Relaxed structures: I41/amd Sn(100) on P6/mmm YSi2(10-11)

5 cells of Sn(100) on 4 of YSi2(10-11), with [010] along [11-2-3]; the film is strained by −2.5% and −4.7% in the plane and +2.4% along its normal. The learned potential PET-MAD placed the film on the substrate, for up to three pairs of terminations. DFT then relaxed up to 6 Å on each side of the interface, with the rest of the substrate held and the rest of the film rigid, and the same atoms of each slab alone.

The interface (Si40Sn40Y20), relaxed in r2SCAN+rVV10:
100
Lattice="-2.0333 5.311 0 -14.2334 -5.311 0 0 0 38.4" pbc="T T F"
Si -12.2 -1.769 7.68
Si -8.133 -1.769 7.68
Si -6.1 3.542 7.68
Si -2.033 3.542 7.68
Y -14.24 -3.919 8.39
Y -12.206 1.392 8.39
Y -8.14 1.392 8.39
Y -4.073 1.392 8.39
Si -14.232 -0.86 8.499
Si -10.165 -0.86 8.499
Si -6.098 -0.86 8.499
Si -4.065 4.451 8.499
Si -14.233 0.495 10.454
Si -10.166 0.495 10.454
Si -6.099 0.495 10.454
Si -2.033 0.495 10.454
Y -12.197 -1.721 10.866
Y -8.131 -1.721 10.866
Y -6.097 3.59 10.866
Y -2.031 3.59 10.866
Si -14.23 -3.994 11.302
Si -12.197 1.317 11.302
Si -8.13 1.317 11.302
Si -4.064 1.317 11.302
Si -14.233 -2.405 13.039
Si -10.167 -2.405 13.039
Si -8.133 2.906 13.039
Si -4.067 2.906 13.039
Y -14.233 0.64 13.479
Y -10.167 0.64 13.479
Y -6.1 0.64 13.479
Y -2.033 0.64 13.479
Si -12.2 -1.626 13.918
Si -8.133 -1.626 13.918
Si -6.1 3.685 13.918
Si -2.033 3.685 13.918
Si -12.217 -0.07 15.676
Si -8.168 -0.076 15.69
Si -4.064 -0.073 15.681
Si -2.081 5.235 15.7
Y -14.266 -2.355 16.069
Y -10.197 -2.345 16.053
Y -8.154 2.953 16.066
Y -4.089 2.964 16.063
Si -14.262 0.686 16.541
Si -6.112 0.679 16.536
Si -10.187 0.737 16.561
Si -2.052 0.745 16.594
Si -12.242 -3.095 18.321
Si -6.143 2.21 18.32
Si -10.205 2.212 18.404
Si -2.078 2.224 18.444
Y -12.228 -0.025 18.644
Y -8.194 -0.04 18.685
Y -4.092 -0.03 18.661
Y -2.093 5.278 18.734
Si -10.244 -2.225 19.237
Si -14.251 -2.225 19.326
Si -6.133 -2.239 19.328
Si -4.154 3.087 19.277
Sn -2.237 0.676 21.625
Sn -13.669 -3.493 21.741
Sn -7.967 -1.452 21.732
Sn -13.489 -0.343 21.68
Sn -10.575 0.649 21.675
Sn -7.741 1.674 21.716
Sn -5.107 -0.374 21.783
Sn -2.062 3.782 21.759
Sn -10.822 -2.456 21.861
Sn -4.907 2.705 21.854
Sn -2.446 0.668 24.635
Sn -8.143 -1.449 24.715
Sn -5.29 -0.41 24.744
Sn -13.237 -0.292 24.69
Sn -10.379 0.756 24.668
Sn -1.839 3.961 24.719
Sn -13.85 -3.539 24.754
Sn -11.011 -2.494 24.821
Sn -7.519 1.806 24.754
Sn -4.669 2.872 24.81
Sn -13.465 -0.406 27.746
Sn -10.618 0.656 27.746
Sn -7.771 1.718 27.746
Sn -4.925 2.781 27.746
Sn -2.078 3.843 27.746
Sn -13.593 -3.5 27.75
Sn -10.746 -2.438 27.75
Sn -7.9 -1.375 27.75
Sn -5.053 -0.313 27.75
Sn -2.206 0.749 27.75
Sn -13.911 -3.609 30.744
Sn -11.064 -2.547 30.744
Sn -8.218 -1.485 30.744
Sn -5.371 -0.423 30.744
Sn -13.137 -0.294 30.735
Sn -2.524 0.64 30.744
Sn -10.29 0.769 30.735
Sn -7.444 1.831 30.735
Sn -4.597 2.893 30.735
Sn -1.75 3.955 30.735

The strained slab of I41/amd Sn(100) alone (Sn40), relaxed in r2SCAN+rVV10:
40
Lattice="-2.0333 5.311 0 -14.2334 -5.311 0 0 0 22.4" pbc="T T F"
Sn -13.507 -3.448 6.772
Sn -10.66 -2.385 6.784
Sn -7.813 -1.324 6.787
Sn -13.532 -0.418 6.776
Sn -4.966 -0.262 6.776
Sn -10.685 0.644 6.758
Sn -2.12 0.801 6.794
Sn -7.838 1.706 6.769
Sn -4.992 2.768 6.762
Sn -2.145 3.831 6.763
Sn -13.808 -3.558 9.687
Sn -10.961 -2.496 9.696
Sn -8.115 -1.434 9.699
Sn -5.268 -0.372 9.69
Sn -13.239 -0.314 9.691
Sn -10.393 0.748 9.677
Sn -2.422 0.691 9.703
Sn -7.546 1.81 9.686
Sn -4.7 2.873 9.68
Sn -1.853 3.935 9.681
Sn -13.586 -3.483 12.701
Sn -10.739 -2.421 12.701
Sn -7.893 -1.359 12.701
Sn -13.458 -0.39 12.697
Sn -5.046 -0.297 12.701
Sn -10.611 0.673 12.697
Sn -2.199 0.766 12.701
Sn -7.764 1.735 12.697
Sn -4.918 2.797 12.697
Sn -2.071 3.859 12.697
Sn -13.904 -3.593 15.695
Sn -11.057 -2.531 15.695
Sn -8.211 -1.468 15.695
Sn -5.364 -0.406 15.695
Sn -13.13 -0.277 15.685
Sn -2.517 0.656 15.695
Sn -10.283 0.785 15.685
Sn -7.436 1.847 15.685
Sn -4.59 2.91 15.685
Sn -1.743 3.972 15.685
